Relaxed crystal structures

CuV(PO4)2 (P21/m), relaxed in r2SCAN:
{"group": "P2_1/m", "cell": {"a": 4.779, "b": 5.819, "c": 9.715, "beta": 92.8}, "sites": [["Cu", "2e", 0.1056, 0.25, 0.2132], ["V", "2e", 0.4354, 0.25, 0.7179], ["P", "2e", 0.5929, 0.25, 0.4105], ["P", "2e", 0.8859, 0.25, 0.9031], ["O", "2e", 0.1928, 0.25, 0.8679], ["O", "2e", 0.2778, 0.25, 0.3897], ["O", "2e", 0.6778, 0.25, 0.5645], ["O", "2e", 0.8572, 0.25, 0.0564], ["O", "4f", 0.2834, 0.5518, 0.1711], ["O", "4f", 0.2775, 0.5344, 0.6596]]}

Cu3PO4 (I-42m), relaxed in r2SCAN:
{"group": "I-42m", "cell": {"a": 4.468, "c": 8.935}, "sites": [["P", "2a", 0, 0, 0], ["Cu", "2b", 0, 0, 0.5], ["Cu", "4d", 0, 0.5, 0.25], ["O", "8i", 0.1998, 0.1998, 0.1001]]}

CuIrO2 (R-3m), relaxed in r2SCAN:
{"group": "R-3m", "cell": {"a": 3.192, "c": 16.614}, "sites": [["Cu", "3a", 0, 0, 0], ["Ir", "3b", 0, 0, 0.5], ["O", "6c", 0, 0, 0.1104]]}

Cu3Rh2IrO6 (C2/m), relaxed in r2SCAN:
{"group": "C2/m", "cell": {"a": 5.402, "b": 9.356, "c": 5.921, "beta": 107.72}, "sites": [["Ir", "2a", 0, 0, 0], ["Rh", "4g", 0, 0.3334, 0], ["Cu", "2d", 0, 0.5, 0.5], ["Cu", "4h", 0, 0.1676, 0.5], ["O", "4i", 0.3924, 0, 0.1758], ["O", "8j", 0.3917, 0.3331, 0.1757]]}

CuCrO2 (R-3m), relaxed in r2SCAN:
{"group": "R-3m", "cell": {"a": 2.959, "c": 17.124}, "sites": [["Cu", "3a", 0, 0, 0], ["Cr", "3b", 0, 0, 0.5], ["O", "6c", 0, 0, 0.1073]]}

Cu3Cr2IrO6 (C2/m), relaxed in r2SCAN:
{"group": "C2/m", "cell": {"a": 5.22, "b": 9.041, "c": 5.975, "beta": 106.96}, "sites": [["Ir", "2a", 0, 0, 0], ["Cr", "4g", 0, 0.3333, 0], ["Cu", "2d", 0, 0.5, 0.5], ["Cu", "4h", 0, 0.1696, 0.5], ["O", "4i", 0.4038, 0, 0.1785], ["O", "8j", 0.3874, 0.328, 0.1784]]}

Cu3Sc2IrO6 (C2/m), relaxed in r2SCAN+U:
{"group": "C2/m", "cell": {"a": 5.442, "b": 9.396, "c": 6.074, "beta": 107.72}, "sites": [["Ir", "2a", 0, 0, 0], ["Sc", "4g", 0, 0.3329, 0], ["Cu", "2d", 0, 0.5, 0.5], ["Cu", "4h", 0, 0.1556, 0.5], ["O", "4i", 0.3934, 0, 0.1836], ["O", "8j", 0.3964, 0.3352, 0.1844]]}

CuPtO2 (Pmna), relaxed in r2SCAN:
{"group": "Pmna", "cell": {"a": 5.236, "b": 4.231, "c": 4.254}, "sites": [["Pt", "2a", 0, 0, 0], ["Cu", "2c", 0.5, 0.5, 0], ["O", "4g", 0.25, 0.2636, 0.25]]}

Cu3Fe2IrO6 (C2/m), relaxed in r2SCAN:
{"group": "C2/m", "cell": {"a": 5.243, "b": 9.069, "c": 6.047, "beta": 106.97}, "sites": [["Ir", "2a", 0, 0, 0], ["Fe", "4g", 0, 0.3331, 0], ["Cu", "2d", 0, 0.5, 0.5], ["Cu", "4h", 0, 0.1616, 0.5], ["O", "4i", 0.3985, 0, 0.1833], ["O", "8j", 0.3929, 0.332, 0.1836]]}

Cu3Al2IrO6 (C2/m), relaxed in r2SCAN+U:
{"group": "C2/m", "cell": {"a": 5.081, "b": 8.803, "c": 5.922, "beta": 106.71}, "sites": [["Ir", "2a", 0, 0, 0], ["Al", "4g", 0, 0.3334, 0], ["Cu", "2d", 0, 0.5, 0.5], ["Cu", "4h", 0, 0.1721, 0.5], ["O", "4i", 0.4155, 0, 0.1739], ["O", "8j", 0.3794, 0.3217, 0.1736]]}

Cu3Co2IrO6 (C2/m), relaxed in r2SCAN:
{"group": "C2/m", "cell": {"a": 5.106, "b": 8.848, "c": 5.877, "beta": 106.9}, "sites": [["Ir", "2a", 0, 0, 0], ["Co", "4g", 0, 0.3333, 0], ["Cu", "2d", 0, 0.5, 0.5], ["Cu", "4h", 0, 0.1762, 0.5], ["O", "4i", 0.4077, 0, 0.1734], ["O", "8j", 0.3834, 0.3251, 0.1732]]}

Cu3Ga2IrO6 (C2/m), relaxed in r2SCAN+U:
{"group": "C2/m", "cell": {"a": 5.248, "b": 9.091, "c": 5.952, "beta": 107.14}, "sites": [["Ir", "2a", 0, 0, 0], ["Ga", "4g", 0, 0.3333, 0], ["Cu", "2d", 0, 0.5, 0.5], ["Cu", "4h", 0, 0.1672, 0.5], ["O", "4i", 0.4024, 0, 0.1757], ["O", "8j", 0.3866, 0.3284, 0.1756]]}

Cu3Ga2IrO6 (C2/m), relaxed in r2SCAN:
{"group": "C2/m", "cell": {"a": 5.248, "b": 9.091, "c": 5.952, "beta": 107.15}, "sites": [["Ir", "2a", 0, 0, 0], ["Ga", "4g", 0, 0.3333, 0], ["Cu", "2d", 0, 0.5, 0.5], ["Cu", "4h", 0, 0.167, 0.5], ["O", "4i", 0.4024, 0, 0.1757], ["O", "8j", 0.3866, 0.3284, 0.1756]]}

Cu3Ga2IrO6 (P63/mcm), relaxed in r2SCAN:
{"group": "P6_3/mcm", "cell": {"a": 5.249, "c": 11.377}, "sites": [["Ir", "2b", 0, 0, 0], ["Ga", "4d", "1/3", "2/3", 0], ["Cu", "6g", 0.3352, 0, 0.25], ["O", "12k", 0.3433, 0, 0.0878]]}

Cu3Ga2IrO6 (C2/m), relaxed in r2SCAN:
{"group": "C2/m", "cell": {"a": 15.794, "b": 3.034, "c": 5.954, "beta": 107.59}, "sites": [["Ir", "2a", 0, 0, 0], ["Ga", "4i", 0.3304, 0, -0.0012], ["Cu", "2d", 0.5, 0, 0.5], ["Cu", "4i", 0.167, 0, 0.4982], ["O", "4i", 0.1348, 0, 0.1739], ["O", "4i", 0.4586, 0, 0.1747], ["O", "4i", 0.7973, 0, 0.1767]]}
